Relaxed structures: I4/mcm Zr2Si(101) on Fm-3m Pb(100)

4 cells of Zr2Si(101) on 9 of Pb(100), with [1-1-1] along [011]; the film is strained by +3.6% and −4.6% in the plane and −0.1% along its normal. The learned potential PET-MAD placed the film on the substrate, for up to three pairs of terminations. DFT then relaxed up to 6 Å on each side of the interface, with the rest of the substrate held and the rest of the film rigid, and the same atoms of each slab alone.

The interface (45 Pb, 24 Si and 48 Zr atoms), relaxed in r2SCAN+rVV10:
117
Lattice="-10.5272 0 0 -3.5091 -10.5272 0 0 0 38.4" pbc="T T F"
Pb -10.529 -7.022 7.664
Pb -7.02 -7.022 7.664
Pb -3.511 -7.022 7.664
Pb -10.529 -3.513 7.664
Pb -7.02 -3.513 7.664
Pb -3.511 -3.513 7.664
Pb -7.02 -0.004 7.664
Pb -3.511 -0.004 7.664
Pb -0.002 -0.004 7.664
Pb -12.287 -8.778 10.034
Pb -8.778 -8.778 10.034
Pb -5.269 -8.778 10.034
Pb -8.778 -5.269 10.034
Pb -5.269 -5.269 10.034
Pb -1.76 -5.269 10.034
Pb -8.778 -1.76 10.034
Pb -5.269 -1.76 10.034
Pb -1.76 -1.76 10.034
Pb -10.527 -7.018 12.597
Pb -7.018 -7.018 12.597
Pb -3.509 -7.018 12.597
Pb -10.527 -3.509 12.597
Pb -7.018 -3.509 12.597
Pb -3.509 -3.509 12.597
Pb -7.018 0 12.597
Pb -3.509 0 12.597
Pb 0 0 12.597
Pb -8.695 -5.271 14.79
Pb -5.28 -5.235 14.831
Pb -12.323 -8.743 14.969
Pb -8.714 -8.632 15.015
Pb -12.25 -5.245 14.965
Pb -8.772 -1.809 15.088
Pb -5.298 -1.83 15.078
Pb -1.806 -1.821 15.081
Pb -5.243 -8.864 15.233
Pb -10.539 -10.275 17.369
Pb -3.744 -0.066 17.411
Pb -10.403 -0.197 17.572
Pb -4.029 -5.672 17.71
Pb -9.841 -5.401 17.715
Pb -6.711 -7.503 18.522
Pb -7.503 -2.667 18.531
Pb -2.214 -2.699 18.481
Pb -11.997 -7.641 18.578
Zr -9.272 -8.296 19.787
Zr -4.059 -8.319 19.824
Zr -10.135 -3.019 19.814
Zr -4.84 -3.029 19.793
Si -6.029 -0.558 20.231
Si -5.196 -5.77 20.314
Si -0.807 -0.553 20.283
Zr -12.175 -10.41 20.371
Si -10.456 -5.798 20.381
Zr -6.918 -10.384 20.508
Zr -7.815 -5.144 20.497
Zr -2.537 -5.144 20.534
Zr -11.91 -7.698 21.843
Zr -6.642 -7.673 21.839
Zr -7.508 -2.404 21.825
Zr -2.248 -2.415 21.834
Si -9.239 -6.874 22.23
Si -3.973 -6.863 22.221
Si -10.101 -1.586 22.198
Si -4.848 -1.601 22.208
Zr -9.522 -9.645 22.607
Zr -4.255 -9.633 22.62
Zr -5.138 -4.364 22.644
Zr -10.394 -4.361 22.66
Zr -12.077 -10.376 23.879
Zr -6.823 -10.378 23.88
Zr -7.696 -5.113 23.887
Zr -2.436 -5.115 23.887
Si -7.994 -7.908 24.287
Si -2.73 -7.903 24.29
Si -8.858 -2.63 24.29
Si -3.6 -2.634 24.29
Zr -10.597 -7.131 24.683
Zr -5.334 -7.128 24.681
Zr -6.206 -1.86 24.672
Zr -0.941 -1.861 24.674
Zr -9.446 -9.725 25.953
Zr -4.182 -9.725 25.953
Zr -10.323 -4.461 25.953
Zr -5.06 -4.461 25.953
Si -12.05 -8.955 26.349
Si -6.786 -8.955 26.349
Si -7.664 -3.692 26.349
Si -2.4 -3.692 26.349
Zr -7.958 -6.471 26.729
Zr -2.694 -6.471 26.729
Zr -8.835 -1.207 26.729
Zr -3.571 -1.207 26.729
Zr -10.524 -7.218 28.033
Zr -5.26 -7.218 28.033
Zr -6.138 -1.955 28.033
Zr -0.874 -1.955 28.033
Si -10.823 -10 28.405
Si -5.56 -10 28.405
Si -11.701 -4.736 28.405
Si -6.437 -4.736 28.405
Zr -13.421 -9.19 28.832
Zr -8.157 -9.19 28.832
Zr -9.034 -3.926 28.832
Zr -3.771 -3.926 28.832
Zr -7.94 -6.462 30.008
Zr -2.676 -6.462 30.008
Zr -8.817 -1.199 30.008
Zr -3.554 -1.199 30.008
Si -10.572 -5.777 30.495
Si -5.308 -5.777 30.495
Si -6.185 -0.514 30.495
Si -0.922 -0.514 30.495
Zr -10.8 -8.545 30.729
Zr -5.537 -8.545 30.729
Zr -6.414 -3.281 30.729
Zr -1.15 -3.281 30.729

The strained slab of I4/mcm Zr2Si(101) alone (24 Si and 48 Zr atoms), relaxed in r2SCAN+rVV10:
72
Lattice="-10.5272 0 0 -3.5091 -10.5272 0 0 0 24" pbc="T T F"
Zr -9.215 -8.242 6.584
Zr -3.951 -8.242 6.584
Zr -10.092 -2.978 6.584
Zr -4.828 -2.978 6.584
Si -10.397 -5.769 6.818
Si -5.134 -5.769 6.818
Si -6.011 -0.505 6.818
Si -0.747 -0.505 6.818
Zr -12.139 -10.354 7.285
Zr -6.875 -10.354 7.285
Zr -7.753 -5.09 7.285
Zr -2.489 -5.09 7.285
Zr -11.908 -7.622 8.478
Zr -6.644 -7.622 8.478
Zr -7.521 -2.358 8.478
Zr -2.258 -2.358 8.478
Si -9.245 -6.797 8.915
Si -3.982 -6.797 8.915
Si -10.123 -1.534 8.915
Si -4.859 -1.534 8.915
Zr -9.535 -9.575 9.273
Zr -4.271 -9.575 9.273
Zr -10.412 -4.312 9.273
Zr -5.148 -4.312 9.273
Zr -12.085 -10.34 10.579
Zr -6.821 -10.34 10.579
Zr -7.698 -5.076 10.579
Zr -2.434 -5.076 10.579
Si -8.004 -7.858 10.959
Si -2.74 -7.858 10.959
Si -8.881 -2.594 10.959
Si -3.618 -2.594 10.959
Zr -10.605 -7.085 11.36
Zr -5.341 -7.085 11.36
Zr -6.219 -1.821 11.36
Zr -0.955 -1.821 11.36
Zr -9.46 -9.682 12.633
Zr -4.197 -9.682 12.633
Zr -10.338 -4.418 12.633
Zr -5.074 -4.418 12.633
Si -12.064 -8.913 13.029
Si -6.801 -8.913 13.029
Si -7.678 -3.649 13.029
Si -2.414 -3.649 13.029
Zr -7.972 -6.428 13.409
Zr -2.709 -6.428 13.409
Zr -8.85 -1.165 13.409
Zr -3.586 -1.165 13.409
Zr -10.539 -7.176 14.713
Zr -5.275 -7.176 14.713
Zr -6.152 -1.912 14.713
Zr -0.889 -1.912 14.713
Si -10.838 -9.957 15.085
Si -5.574 -9.957 15.085
Si -11.715 -4.694 15.085
Si -6.452 -4.694 15.085
Zr -13.435 -9.147 15.512
Zr -8.172 -9.147 15.512
Zr -9.049 -3.884 15.512
Zr -3.785 -3.884 15.512
Zr -7.954 -6.42 16.688
Zr -2.691 -6.42 16.688
Zr -8.832 -1.156 16.688
Zr -3.568 -1.156 16.688
Si -10.586 -5.735 17.175
Si -5.323 -5.735 17.175
Si -6.2 -0.471 17.175
Si -0.936 -0.471 17.175
Zr -10.815 -8.502 17.409
Zr -5.551 -8.502 17.409
Zr -6.429 -3.238 17.409
Zr -1.165 -3.238 17.409
